Relaxed structures from a DFT study of Ir on C's site in SiC (P63mc)

They can include metastable forms and reference structures, such as a clean host or a free molecule. Learned potentials proposed many of the starting structures, and made any amorphous part.

A periodic cell (C91IrSi92, charge -1), relaxed in r2SCAN:
184
Lattice="1.5389 7.9964 10.0772 10.7724 7.9964 0 -9.2335 10.6619 0" pbc="T T T"
Si 1.536 2.668 0.001
Si -3.082 5.333 0.001
Si 0 5.332 0.003
Si -4.617 7.999 0.001
Si -1.538 7.999 -0.001
Si 4.619 7.996 0.003
Si -6.161 10.662 0.004
Si -3.076 10.665 0
Si 0.002 10.666 0.001
Si 6.159 10.657 0.001
Si -4.618 13.329 0.004
Si -1.54 13.331 0.004
Si 4.62 13.325 0.001
C 7.642 8.075 1.825
C 0.046 15.908 1.825
C -3.142 15.956 1.841
C 1.547 2.688 1.888
C -0.003 5.344 1.889
C 3.064 5.339 1.885
C -4.611 8 1.888
C -1.537 8.001 1.886
C 1.536 8.003 1.885
C 4.609 7.99 1.887
C -6.136 10.658 1.891
C -3.07 10.659 1.886
C 0.004 10.666 1.887
C 3.086 10.658 1.886
C 6.155 10.669 1.889
C 9.217 10.725 1.883
C -4.629 13.312 1.89
C -1.551 13.325 1.889
C 1.548 13.316 1.888
C 4.626 13.314 1.887
C 7.683 13.347 1.887
C 3.124 15.946 1.884
Ir 1.098 18.402 2.063
Si -1.552 4.475 2.515
Si 1.538 4.457 2.517
Si -3.078 7.118 2.514
Si 0.002 7.117 2.514
Si 3.078 7.114 2.511
Si 6.166 7.061 2.528
Si -4.603 9.777 2.518
Si -1.533 9.779 2.513
Si 1.543 9.779 2.511
Si 4.623 9.763 2.514
Si 7.703 9.793 2.511
Si -6.164 12.431 2.524
Si -3.079 12.438 2.515
Si -0.006 12.45 2.513
Si 3.082 12.432 2.514
Si 6.157 12.436 2.517
Si -4.64 15.091 2.499
Si -1.573 15.139 2.53
Si 1.563 15.098 2.511
Si 4.639 15.081 2.518
Si 10.764 9.864 2.552
Si 3.152 17.714 2.555
Si -0.757 17.331 2.816
C 1.542 4.452 4.41
C -0.001 7.113 4.406
C 3.075 7.111 4.406
C -4.607 9.775 4.413
C -1.534 9.777 4.407
C 1.542 9.777 4.404
C 4.617 9.776 4.412
C 7.701 9.777 4.414
C -6.156 12.439 4.42
C -3.079 12.435 4.412
C 0.002 12.443 4.409
C 3.08 12.441 4.41
C 6.158 12.439 4.413
C 9.228 12.451 4.409
C -4.616 15.102 4.4
C -1.539 15.082 4.435
C 1.547 15.109 4.416
C 4.625 15.096 4.413
C 7.694 15.109 4.407
C -3.099 17.781 4.432
C -0.012 17.763 4.489
C 3.122 17.755 4.455
C 1.549 20.48 4.452
Si -0.002 5.334 5.028
Si -1.541 7.999 5.026
Si 1.54 8 5.024
Si 4.606 8.003 5.043
Si -3.073 10.663 5.034
Si 0.005 10.669 5.024
Si 3.079 10.666 5.03
Si 6.157 10.662 5.035
Si 9.233 10.676 5.045
Si -4.614 13.33 5.034
Si -1.54 13.316 5.047
Si 1.541 13.329 5.034
Si 4.619 13.325 5.037
Si 7.693 13.333 5.035
Si -6.147 15.995 5.024
Si -3.077 15.993 5.037
Si 6.157 15.995 5.033
Si 1.56 18.671 5.013
Si 0.006 15.964 5.082
Si 3.09 15.987 5.05
Si -1.562 18.677 5.081
Si 4.634 18.661 5.055
Si 3.088 21.34 5.052
C 1.54 7.999 6.908
C -3.075 10.664 6.921
C 0.001 10.672 6.907
C 3.078 10.667 6.917
C 6.153 10.663 6.925
C -4.611 13.329 6.925
C -1.537 13.322 6.936
C 1.54 13.329 6.926
C 4.615 13.327 6.924
C 7.692 13.33 6.923
C 10.77 13.326 6.91
C -6.144 15.991 6.907
C -3.077 15.994 6.929
C 3.081 15.989 6.936
C 6.154 15.995 6.918
C 9.228 15.993 6.908
C -4.621 18.663 6.929
C 1.544 18.662 6.921
C 4.627 18.664 6.939
C -0.004 21.328 6.927
C 3.089 21.33 6.934
C 0.004 15.984 6.955
C -1.546 18.667 6.954
Si -0.007 8.896 7.521
Si 3.08 8.892 7.546
Si -7.687 16.871 7.521
Si 7.691 16.883 7.549
Si -1.538 11.549 7.559
Si 1.539 11.552 7.553
Si 4.616 11.552 7.557
Si 7.693 11.55 7.557
Si -3.075 14.217 7.559
Si 0.001 14.208 7.57
Si 3.078 14.215 7.562
Si 6.153 14.22 7.552
Si 9.235 14.218 7.551
Si -4.616 16.885 7.555
Si -1.541 16.882 7.565
Si 1.545 16.887 7.561
Si 4.62 16.883 7.56
Si 3.082 19.55 7.559
Si -3.086 19.553 7.571
Si 0.006 19.552 7.561
Si 6.163 19.55 7.563
Si 1.54 22.21 7.553
Si 4.625 22.215 7.559
C 3.087 8.897 9.432
C 1.539 11.555 9.447
C 6.15 14.222 9.438
C 9.235 14.217 9.446
C -4.615 16.884 9.45
C 7.687 16.884 9.435
C 10.758 16.906 9.391
C -1.541 22.206 9.443
C 1.538 22.205 9.438
C 3.093 24.853 9.39
C -1.541 11.554 9.451
C 4.616 11.553 9.451
C -3.078 14.219 9.452
C 0 14.215 9.46
C 3.076 14.217 9.454
C -1.539 16.882 9.456
C 1.541 16.885 9.454
C 4.618 16.882 9.451
C -3.082 19.548 9.46
C 0.002 19.549 9.453
C 3.082 19.547 9.453
C 6.161 19.547 9.454
C 4.624 22.209 9.45
Si 1.533 7.993 9.971
Si 9.239 16.006 10.05
Si -0.001 10.668 10.072
Si 4.618 13.331 10.076
Si 7.68 13.321 10.063
Si 3.08 15.996 10.076
Si 4.621 18.658 10.076
Si 3.079 21.327 10.076
Si 1.555 23.987 10.051
Si 4.622 23.986 10.073

A periodic cell (C91IrSi92, charge +1), relaxed in r2SCAN:
184
Lattice="1.5389 7.9964 10.0772 10.7724 7.9964 0 -9.2335 10.6619 0" pbc="T T T"
Si 0 5.336 0.001
Si -4.614 7.996 -0.001
Si -4.619 13.329 0.002
Ir 1.54 18.659 1.826
C 1.576 2.722 1.885
C -0.001 5.344 1.889
C 3.088 5.352 1.885
C -4.611 7.995 1.889
C -1.538 8.001 1.886
C 1.534 8.002 1.883
C 4.597 8.005 1.883
C 7.628 8.002 1.882
C -6.089 10.666 1.887
C -3.056 10.661 1.884
C 0.007 10.662 1.885
C 3.078 10.664 1.884
C 6.156 10.661 1.887
C 9.197 10.717 1.884
C -4.616 13.326 1.89
C -1.547 13.306 1.884
C 1.539 13.324 1.887
C 4.625 13.308 1.884
C 7.682 13.344 1.884
C -0.03 15.932 1.885
C 3.107 15.933 1.885
C -3.086 15.988 1.887
Si -1.56 4.488 2.521
Si 1.557 4.49 2.521
Si -3.076 7.114 2.518
Si -0.001 7.12 2.515
Si 3.07 7.121 2.516
Si 6.106 7.104 2.52
Si -4.567 9.768 2.524
Si -1.527 9.775 2.517
Si 1.542 9.776 2.514
Si 4.614 9.779 2.517
Si 7.685 9.778 2.531
Si -6.148 12.444 2.533
Si -3.08 12.43 2.521
Si 0.001 12.435 2.517
Si 3.079 12.436 2.517
Si 6.158 12.432 2.52
Si -4.621 15.103 2.518
Si -1.569 15.063 2.523
Si 1.539 15.093 2.532
Si 4.646 15.064 2.524
Si 10.772 10.048 2.616
Si -0.238 17.632 2.615
Si 3.316 17.632 2.618
C 1.543 4.454 4.413
C -0.003 7.111 4.409
C 3.077 7.112 4.41
C -4.606 9.773 4.418
C -1.535 9.775 4.41
C 1.54 9.777 4.409
C 4.617 9.776 4.41
C 7.695 9.772 4.423
C -6.158 12.439 4.423
C -3.079 12.435 4.415
C 0 12.442 4.41
C 3.078 12.443 4.41
C 6.157 12.437 4.415
C 9.224 12.448 4.412
C -4.616 15.103 4.41
C -1.545 15.095 4.416
C 1.539 15.106 4.423
C 4.623 15.096 4.417
C 7.692 15.106 4.41
C -3.087 17.767 4.411
C -0.036 17.749 4.464
C 3.114 17.749 4.464
C 1.539 20.479 4.463
Si -0.006 5.335 5.027
Si -1.544 7.997 5.025
Si 1.537 8 5.023
Si 4.615 7.999 5.027
Si -3.07 10.662 5.04
Si 0.001 10.668 5.025
Si 3.078 10.669 5.025
Si 6.152 10.664 5.039
Si -4.613 13.328 5.039
Si -1.541 13.321 5.04
Si 1.538 13.325 5.039
Si 4.618 13.322 5.04
Si 7.688 13.333 5.04
Si -6.147 15.997 5.028
Si -3.081 15.99 5.038
Si 6.158 15.992 5.04
Si 1.539 18.659 5.019
Si 9.215 10.68 5.062
Si -0.008 15.969 5.064
Si 3.084 15.969 5.064
Si -1.562 18.664 5.062
Si 4.641 18.665 5.064
Si 3.095 21.344 5.062
C 1.539 7.998 6.923
C -3.075 10.662 6.926
C -0.001 10.676 6.91
C 3.08 10.676 6.909
C 6.154 10.664 6.927
C -4.612 13.326 6.926
C -1.539 13.329 6.927
C 1.539 13.327 6.928
C 4.617 13.329 6.927
C 7.692 13.33 6.928
C 10.762 13.322 6.91
C -6.143 15.988 6.911
C -3.078 15.993 6.926
C -0.002 15.985 6.94
C 3.078 15.986 6.94
C 6.153 15.993 6.926
C 9.221 15.99 6.909
C -4.606 18.657 6.911
C -1.544 18.659 6.939
C 1.54 18.659 6.913
C 4.624 18.661 6.94
C -0.008 21.328 6.938
C 3.084 21.33 6.938
Si -0.03 8.903 7.502
Si 3.107 8.904 7.503
Si -7.694 16.849 7.503
Si -1.542 11.555 7.555
Si 1.539 11.552 7.552
Si 4.62 11.556 7.556
Si 7.688 11.554 7.564
Si -3.077 14.217 7.558
Si 0 14.211 7.564
Si 3.078 14.211 7.564
Si 6.154 14.218 7.558
Si 9.23 14.217 7.55
Si -4.614 16.883 7.552
Si -1.541 16.879 7.563
Si 1.538 16.881 7.558
Si 4.617 16.88 7.562
Si 7.688 16.884 7.553
Si 0.001 19.546 7.556
Si 3.079 19.548 7.557
Si 6.162 19.548 7.563
Si -3.076 19.552 7.561
Si 1.536 22.211 7.558
Si 4.626 22.21 7.559
C 3.121 8.911 9.396
C -1.541 11.556 9.45
C 9.233 14.216 9.448
C -4.616 16.883 9.45
C 1.538 16.884 9.45
C 7.689 16.882 9.448
C 10.729 16.907 9.395
C 0.003 19.545 9.448
C 3.078 19.548 9.45
C 3.078 24.828 9.395
C 1.539 11.552 9.45
C 4.619 11.557 9.45
C -3.078 14.219 9.451
C 0 14.215 9.456
C 3.077 14.215 9.455
C 6.156 14.22 9.451
C -1.539 16.881 9.454
C 4.614 16.883 9.452
C -3.073 19.549 9.454
C 6.159 19.545 9.453
C -1.542 22.213 9.455
C 1.536 22.208 9.45
C 4.622 22.208 9.451
Si 1.539 7.997 9.695
Si -0.002 10.678 10.067
Si 3.08 10.679 10.068
Si -1.541 13.333 10.074
Si 4.619 13.334 10.074
Si 7.69 13.327 10.075
Si 0.001 15.994 10.076
Si 3.075 15.995 10.074
Si 6.149 15.996 10.073
Si 9.219 15.988 10.066
Si -4.602 18.654 10.07
Si -1.533 18.658 10.073
Si 1.542 18.658 10.075
Si 4.617 18.659 10.074
Si 7.696 18.658 10.076
Si -0.004 21.318 10.073
Si 3.078 21.324 10.075
Si 6.161 21.319 10.075
Si 1.526 23.98 10.068
Si 4.63 23.98 10.068

A periodic cell (C91IrSi92, atomic moments summing to 0.4 μB), relaxed in r2SCAN:
184
Lattice="1.5389 7.9964 10.0772 10.7724 7.9964 0 -9.2335 10.6619 0" pbc="T T T"
Si -3.08 5.333 0
Si 0.001 5.331 0.001
Si -4.616 7.996 0.001
Si -1.537 7.997 0
Si -4.619 13.328 0.002
Si 4.62 13.325 -0.001
C 7.613 8.044 1.846
C 0.002 15.898 1.847
C 1.561 2.704 1.885
C 0 5.342 1.888
C 3.079 5.344 1.884
C -4.61 7.995 1.889
C -1.538 8 1.886
C 1.533 8.001 1.883
C 4.592 8.002 1.881
C -6.112 10.661 1.888
C -3.065 10.657 1.885
C 0.005 10.661 1.884
C 3.079 10.663 1.883
C 6.154 10.666 1.887
C 9.21 10.716 1.884
C -4.622 13.32 1.889
C -1.551 13.302 1.883
C 1.542 13.32 1.886
C 4.625 13.313 1.886
C 7.686 13.342 1.887
C 3.114 15.944 1.885
C -3.104 15.978 1.871
Ir 1.208 18.465 2.011
Si -1.551 4.476 2.52
Si 1.547 4.468 2.519
Si -3.076 7.113 2.518
Si 0 7.117 2.515
Si 3.068 7.116 2.514
Si 6.11 7.096 2.519
Si -4.59 9.769 2.521
Si -1.531 9.774 2.517
Si 1.541 9.776 2.513
Si 4.614 9.776 2.515
Si 7.694 9.79 2.522
Si -6.159 12.436 2.524
Si -3.083 12.428 2.519
Si 0 12.436 2.516
Si 3.08 12.435 2.516
Si 6.158 12.436 2.518
Si -4.629 15.097 2.514
Si -1.572 15.071 2.52
Si 1.555 15.094 2.523
Si 4.64 15.077 2.521
Si 10.778 9.92 2.565
Si 3.208 17.7 2.567
Si -0.62 17.411 2.757
C 1.544 4.454 4.412
C -0.001 7.112 4.407
C 3.077 7.113 4.407
C -4.604 9.772 4.416
C -1.533 9.775 4.41
C 1.542 9.778 4.406
C 4.618 9.778 4.41
C 7.701 9.774 4.418
C -6.154 12.44 4.419
C -3.078 12.435 4.414
C 0.003 12.441 4.41
C 3.08 12.442 4.41
C 6.159 12.438 4.414
C 9.229 12.449 4.412
C -4.615 15.104 4.408
C -1.54 15.091 4.42
C 1.544 15.109 4.419
C 4.625 15.096 4.416
C 7.696 15.106 4.41
C -3.09 17.775 4.417
C -0.025 17.755 4.489
C 3.121 17.753 4.454
C 1.547 20.481 4.453
Si -0.001 5.336 5.03
Si -1.54 7.998 5.029
Si 1.539 8.001 5.024
Si 4.61 8.004 5.035
Si -3.07 10.661 5.037
Si 0.004 10.666 5.028
Si 3.079 10.667 5.029
Si 6.157 10.664 5.037
Si -4.614 13.328 5.037
Si -1.539 13.316 5.043
Si 1.541 13.328 5.036
Si 4.62 13.324 5.039
Si 7.693 13.332 5.039
Si -6.149 15.998 5.03
Si -3.079 15.992 5.038
Si 6.159 15.992 5.037
Si 1.558 18.669 5.013
Si 9.23 10.678 5.052
Si 0.003 15.961 5.082
Si 3.091 15.982 5.054
Si -1.564 18.676 5.081
Si 4.639 18.662 5.055
Si 3.092 21.342 5.053
C 1.541 7.999 6.91
C -3.075 10.663 6.924
C 0.001 10.671 6.912
C 3.08 10.67 6.915
C 6.156 10.664 6.926
C -4.612 13.328 6.926
C -1.538 13.326 6.93
C 1.54 13.327 6.926
C 4.617 13.328 6.926
C 7.694 13.329 6.927
C 10.769 13.325 6.913
C -6.145 15.991 6.912
C -3.076 15.993 6.926
C 3.08 15.988 6.936
C 6.154 15.994 6.923
C 9.228 15.992 6.912
C -4.612 18.66 6.92
C 1.543 18.659 6.914
C 4.626 18.662 6.936
C -0.004 21.327 6.933
C 3.087 21.329 6.934
C 0.001 15.983 6.952
C -1.545 18.662 6.951
Si -0.01 8.895 7.52
Si 3.088 8.894 7.529
Si 9.234 14.218 7.55
Si -7.69 16.87 7.52
Si 7.691 16.884 7.55
Si -1.538 11.551 7.557
Si 1.541 11.551 7.552
Si 4.618 11.554 7.556
Si 7.693 11.552 7.56
Si -3.076 14.216 7.558
Si 0.002 14.206 7.569
Si 3.079 14.213 7.562
Si 6.155 14.219 7.555
Si -4.615 16.884 7.554
Si -1.542 16.879 7.567
Si 1.543 16.884 7.559
Si 4.618 16.882 7.559
Si 0.006 19.548 7.557
Si 3.081 19.548 7.556
Si 6.162 19.549 7.561
Si -3.082 19.554 7.566
Si 1.541 22.211 7.554
Si 4.624 22.214 7.559
C 3.105 8.902 9.414
C -1.54 11.554 9.45
C 1.54 11.552 9.448
C 4.618 11.554 9.45
C 6.154 14.22 9.447
C 9.235 14.217 9.447
C -4.614 16.883 9.45
C 4.614 16.883 9.449
C 7.686 16.884 9.44
C 10.75 16.903 9.399
C 0.002 19.544 9.449
C 3.079 19.546 9.449
C 1.538 22.204 9.443
C 3.086 24.847 9.398
C -3.077 14.218 9.451
C 0.001 14.214 9.458
C 3.077 14.216 9.453
C -1.539 16.88 9.457
C 1.539 16.883 9.451
C -3.076 19.549 9.457
C 6.158 19.547 9.452
C -1.54 22.21 9.451
C 4.622 22.209 9.451
Si 1.549 8.001 9.908
Si 9.23 16 10.049
Si 0 10.67 10.071
Si 3.079 10.667 10.073
Si 4.617 13.331 10.074
Si 7.688 13.325 10.068
Si 3.077 15.995 10.074
Si 6.15 15.996 10.071
Si -4.613 18.657 10.076
Si -1.536 18.658 10.076
Si 1.542 18.659 10.075
Si 4.618 18.659 10.074
Si 7.696 18.658 10.075
Si -0.001 21.319 10.073
Si 3.08 21.323 10.074
Si 1.544 23.982 10.05
Si 4.625 23.985 10.072

A periodic cell (C47IrSi48, charge +1), relaxed in HSE06:
96
Lattice="0 0 10.0772 9.2335 5.3309 0 0 10.6619 0" pbc="T T T"
Si 1.54 2.681 0.004
Si 4.614 2.663 0.013
Si 0.001 5.335 0.014
Si 3.078 5.332 0.007
Si 6.144 5.324 0.003
Si 1.551 7.99 0.003
Si 4.621 7.995 0.013
Si 7.695 8.01 0.002
Si 3.091 10.655 0.004
Si 6.157 10.661 0.007
Si 7.682 13.32 0.004
Ir 0.003 0.001 1.821
C 1.572 2.719 1.898
C 4.61 2.661 1.903
C 0.001 5.339 1.903
C 3.075 5.334 1.891
C 6.094 5.333 1.897
C 1.566 7.942 1.896
C 4.624 7.992 1.903
C 7.661 8.047 1.895
C 3.14 10.664 1.898
C 6.155 10.657 1.891
C 7.666 13.272 1.897
Si 3.078 1.777 2.544
Si 4.575 4.431 2.533
Si 1.551 4.485 2.532
Si 3.107 7.076 2.532
Si 6.153 7.107 2.542
Si 4.66 9.762 2.532
Si 7.682 9.814 2.533
Si 6.125 12.407 2.533
Si 9.231 12.437 2.543
Si 0 2.043 2.624
Si 7.468 4.311 2.622
Si 1.77 9.64 2.625
C 3.073 1.774 4.434
C 4.604 4.437 4.424
C 1.54 4.455 4.424
C 0 7.113 4.433
C 3.088 7.1 4.424
C 6.16 7.105 4.432
C 4.628 9.768 4.424
C 7.693 9.786 4.424
C 6.145 12.43 4.424
C 0 1.819 4.472
C 7.657 4.42 4.47
C 1.576 9.752 4.472
Si 0 -0.001 5.016
Si 1.555 2.689 5.065
Si 4.615 2.664 5.055
Si 0.001 5.334 5.054
Si 3.078 5.331 5.057
Si 6.128 5.332 5.064
Si 1.552 7.971 5.065
Si 4.62 7.994 5.054
Si 7.68 8.019 5.064
Si 3.107 10.663 5.065
Si 6.156 10.661 5.057
Si 7.683 13.302 5.065
C 0.001 0 6.926
C 1.547 2.683 6.937
C 4.618 2.665 6.94
C 0.001 5.331 6.94
C 3.079 5.331 6.942
C 6.138 5.329 6.937
C 1.551 7.982 6.937
C 4.617 7.996 6.939
C 7.688 8.013 6.937
C 3.098 10.659 6.937
C 6.156 10.662 6.942
C 7.684 13.312 6.937
Si 1.572 0.907 7.516
Si 7.665 6.237 7.515
Si 0.001 8.849 7.515
Si 0.002 3.559 7.569
Si 3.088 3.56 7.576
Si 6.154 3.552 7.569
Si 1.541 6.21 7.575
Si 4.609 6.224 7.575
Si 3.083 8.883 7.569
Si 6.149 8.89 7.575
Si 7.695 11.54 7.575
Si 4.628 11.554 7.576
C 1.584 0.914 9.409
C 7.654 6.243 9.408
C 0.001 8.837 9.408
C 0.002 3.557 9.465
C 3.083 3.558 9.466
C 6.155 3.553 9.464
C 1.541 6.216 9.465
C 4.614 6.222 9.466
C 3.082 8.884 9.465
C 6.154 8.887 9.465
C 7.696 11.547 9.466
C 4.623 11.552 9.466
Si 0.001 0 9.695

A periodic cell (C47IrSi48, charge -1), relaxed in HSE06:
96
Lattice="0 0 10.0772 9.2335 5.3309 0 0 10.6619 0" pbc="T T T"
Si 0.01 5.34 0.003
Si 3.088 5.335 0.004
Si 4.629 8.002 0.002
Si 6.163 10.67 0.004
C 4.559 2.632 1.842
C 6.114 5.41 1.828
C 7.741 13.248 1.829
C 1.539 2.691 1.885
C 0.016 5.336 1.889
C 3.085 5.323 1.885
C 1.594 7.955 1.881
C 4.63 8.008 1.888
C 7.685 8.065 1.88
C 3.097 10.648 1.886
C 6.148 10.673 1.885
Ir 8.786 5.075 2.067
Si 3.056 1.765 2.502
Si 4.628 4.399 2.521
Si 1.55 4.457 2.511
Si 0.033 7.113 2.506
Si 3.115 7.082 2.51
Si 6.177 7.134 2.506
Si 9.228 7.202 2.543
Si 1.615 9.723 2.544
Si 4.633 9.777 2.511
Si 7.69 9.819 2.51
Si 6.123 12.469 2.521
Si 6.937 4.004 2.821
C 0.021 1.829 4.443
C 3.086 1.782 4.407
C 1.55 4.457 4.409
C 4.608 4.458 4.424
C 0.021 7.121 4.409
C 3.102 7.108 4.407
C 6.177 7.119 4.409
C 1.594 9.766 4.443
C 4.635 9.776 4.409
C 7.706 9.794 4.407
C 6.165 12.423 4.424
C 7.697 4.444 4.478
Si 0.036 0.021 4.995
Si 1.561 2.688 5.043
Si 4.631 2.673 5.032
Si 0.014 5.342 5.029
Si 3.081 5.344 5.043
Si 1.569 7.997 5.035
Si 4.634 8.003 5.029
Si 7.71 8.023 5.034
Si 3.108 10.67 5.043
Si 6.168 10.658 5.043
Si 6.144 5.355 5.069
Si 7.71 13.305 5.069
C 0.016 0.01 6.901
C 1.558 2.68 6.925
C 4.629 2.673 6.924
C 0.013 5.338 6.919
C 3.083 5.341 6.928
C 6.155 5.344 6.937
C 1.562 7.994 6.915
C 4.629 8.004 6.919
C 7.704 8.018 6.915
C 3.099 10.671 6.925
C 6.167 10.662 6.928
C 7.706 13.32 6.937
Si 1.56 0.9 7.541
Si 7.706 6.24 7.525
Si 0.023 8.885 7.525
Si 0.014 3.563 7.554
Si 3.092 3.566 7.558
Si 6.167 3.561 7.56
Si 1.549 6.225 7.561
Si 4.617 6.233 7.563
Si 3.093 8.893 7.554
Si 6.165 8.892 7.561
Si 7.706 11.543 7.563
Si 4.634 11.556 7.558
C 1.564 0.903 9.43
C 0.012 3.564 9.447
C 3.085 3.566 9.442
C 1.55 6.221 9.45
C 4.619 6.231 9.444
C 7.695 6.252 9.395
C 0.028 8.87 9.395
C 3.092 8.891 9.447
C 6.163 8.894 9.449
C 7.704 11.547 9.444
C 4.629 11.552 9.442
C 6.167 3.56 9.452
Si 0.008 0.005 9.978
Si 1.548 2.674 10.076
Si 4.611 2.662 10.065
Si 6.173 5.351 10.052
Si 1.554 7.997 10.072
Si 7.703 8.011 10.071
Si 3.088 10.666 10.076
Si 7.721 13.332 10.053

A periodic cell (C47IrSi48, net moment 1 μB), relaxed in HSE06:
96
Lattice="0 0 10.0772 9.2335 5.3309 0 0 10.6619 0" pbc="T T T"
Si 1.549 2.675 0.002
Si 4.619 2.667 0.002
Si 0.009 5.338 0.009
Si 3.083 5.337 0.003
Si 1.554 7.997 0
Si 4.627 8.001 0.008
Si 7.703 8.009 0
Si 3.091 10.665 0.002
Si 6.163 10.663 0.003
C 1.56 2.702 1.892
C 4.601 2.656 1.883
C 0.007 5.339 1.897
C 3.064 5.336 1.887
C 6.086 5.375 1.859
C 1.579 7.958 1.89
C 4.628 7.998 1.897
C 7.682 8.05 1.889
C 6.151 10.647 1.887
C 3.118 10.661 1.892
C 7.698 13.243 1.859
Ir 8.89 5.133 2.031
Si 3.071 1.773 2.525
Si 4.57 4.434 2.523
Si 1.542 4.466 2.523
Si 0.022 7.111 2.528
Si 3.105 7.089 2.523
Si 6.17 7.125 2.528
Si 4.638 9.765 2.523
Si 7.692 9.806 2.523
Si 6.124 12.402 2.523
Si 0.011 1.914 2.566
Si 1.663 9.715 2.566
Si 7.063 4.077 2.776
C 3.087 1.782 4.422
C 1.551 4.458 4.418
C 4.616 4.452 4.42
C 0.016 7.12 4.424
C 3.099 7.108 4.417
C 6.174 7.115 4.423
C 4.636 9.775 4.418
C 7.705 9.791 4.417
C 6.163 12.433 4.421
C 0.019 1.827 4.454
C 7.682 4.435 4.489
C 1.592 9.765 4.454
Si 0.033 0.018 5.01
Si 4.627 2.671 5.044
Si 0.013 5.34 5.043
Si 1.567 7.994 5.05
Si 4.631 8.002 5.043
Si 7.706 8.021 5.05
Si 1.562 2.69 5.056
Si 3.083 5.342 5.05
Si 6.139 5.353 5.08
Si 3.11 10.669 5.056
Si 6.168 10.66 5.051
Si 7.706 13.301 5.08
C 0.013 0.007 6.912
C 1.558 2.681 6.935
C 4.63 2.672 6.932
C 0.011 5.336 6.931
C 3.086 5.338 6.936
C 6.152 5.341 6.945
C 1.559 7.993 6.928
C 4.627 8.003 6.931
C 7.702 8.015 6.927
C 3.101 10.669 6.935
C 6.166 10.665 6.936
C 7.702 13.319 6.946
Si 1.564 0.902 7.54
Si 7.699 6.238 7.532
Si 0.019 8.878 7.532
Si 0.013 3.562 7.563
Si 3.094 3.564 7.568
Si 6.166 3.559 7.567
Si 1.549 6.222 7.567
Si 4.617 6.232 7.571
Si 3.092 8.892 7.563
Si 6.164 8.891 7.567
Si 7.706 11.543 7.572
Si 4.634 11.558 7.568
C 1.573 0.908 9.426
C 7.686 6.246 9.409
C 0.019 8.864 9.41
C 0.012 3.562 9.458
C 3.09 3.564 9.457
C 6.165 3.559 9.46
C 1.547 6.221 9.456
C 4.619 6.228 9.457
C 3.091 8.89 9.458
C 6.162 8.891 9.456
C 7.703 11.547 9.457
C 4.631 11.556 9.457
Si 0.018 0.01 9.931
Si 6.165 5.341 10.061
Si 7.709 13.329 10.061

A periodic cell (C47IrSi48, charge +1), relaxed in DD-RSH-CAM:
96
Lattice="0 0 10.0772 9.2335 5.3309 0 0 10.6619 0" pbc="T T T"
Si 1.54 2.68 0.004
Si 4.614 2.663 0.013
Si 0.001 5.335 0.013
Si 3.078 5.333 0.007
Si 6.144 5.324 0.003
Si 1.552 7.99 0.002
Si 4.621 7.995 0.013
Si 7.695 8.01 0.002
Si 3.091 10.655 0.004
Si 6.157 10.661 0.007
Si 7.682 13.32 0.003
Ir 0.003 0.001 1.821
C 1.572 2.718 1.898
C 4.61 2.661 1.903
C 0.001 5.339 1.903
C 3.075 5.334 1.892
C 6.095 5.333 1.896
C 1.566 7.942 1.895
C 4.624 7.993 1.902
C 7.661 8.046 1.895
C 3.14 10.664 1.898
C 6.155 10.657 1.892
C 7.666 13.273 1.897
Si 3.078 1.777 2.545
Si 4.575 4.432 2.533
Si 1.551 4.485 2.532
Si 3.107 7.077 2.533
Si 6.153 7.107 2.542
Si 4.66 9.762 2.532
Si 7.683 9.813 2.533
Si 6.125 12.408 2.533
Si 9.231 12.437 2.543
Si 0 2.04 2.624
Si 7.471 4.313 2.621
Si 1.767 9.641 2.624
C 3.073 1.774 4.434
C 4.604 4.437 4.424
C 1.54 4.454 4.424
C 0 7.113 4.433
C 3.088 7.1 4.424
C 6.16 7.105 4.432
C 4.628 9.768 4.424
C 7.693 9.786 4.424
C 6.145 12.43 4.424
C 0 1.818 4.472
C 7.657 4.42 4.47
C 1.575 9.752 4.472
Si 0 -0.001 5.016
Si 1.555 2.688 5.065
Si 4.615 2.664 5.054
Si 0.001 5.334 5.054
Si 3.078 5.331 5.057
Si 6.128 5.332 5.064
Si 1.552 7.972 5.064
Si 4.62 7.994 5.053
Si 7.68 8.019 5.064
Si 3.106 10.663 5.065
Si 6.156 10.661 5.057
Si 7.683 13.302 5.064
C 0.001 0 6.926
C 1.547 2.683 6.937
C 4.618 2.665 6.94
C 0.001 5.331 6.94
C 3.078 5.331 6.942
C 6.138 5.329 6.937
C 1.551 7.982 6.937
C 4.617 7.996 6.939
C 7.688 8.013 6.937
C 3.097 10.659 6.937
C 6.156 10.662 6.942
C 7.684 13.312 6.937
Si 1.572 0.907 7.516
Si 7.665 6.237 7.515
Si 0.001 8.849 7.516
Si 0.002 3.559 7.569
Si 3.088 3.56 7.575
Si 6.154 3.552 7.569
Si 1.541 6.21 7.575
Si 4.609 6.224 7.575
Si 3.083 8.883 7.569
Si 6.149 8.89 7.575
Si 7.695 11.541 7.575
Si 4.628 11.554 7.575
C 1.584 0.914 9.41
C 7.654 6.243 9.408
C 0.001 8.837 9.409
C 0.002 3.557 9.465
C 3.083 3.558 9.467
C 6.155 3.553 9.464
C 1.541 6.216 9.466
C 4.615 6.222 9.466
C 3.082 8.884 9.465
C 6.154 8.887 9.465
C 7.696 11.547 9.466
C 4.623 11.552 9.467
Si 0.001 0 9.699
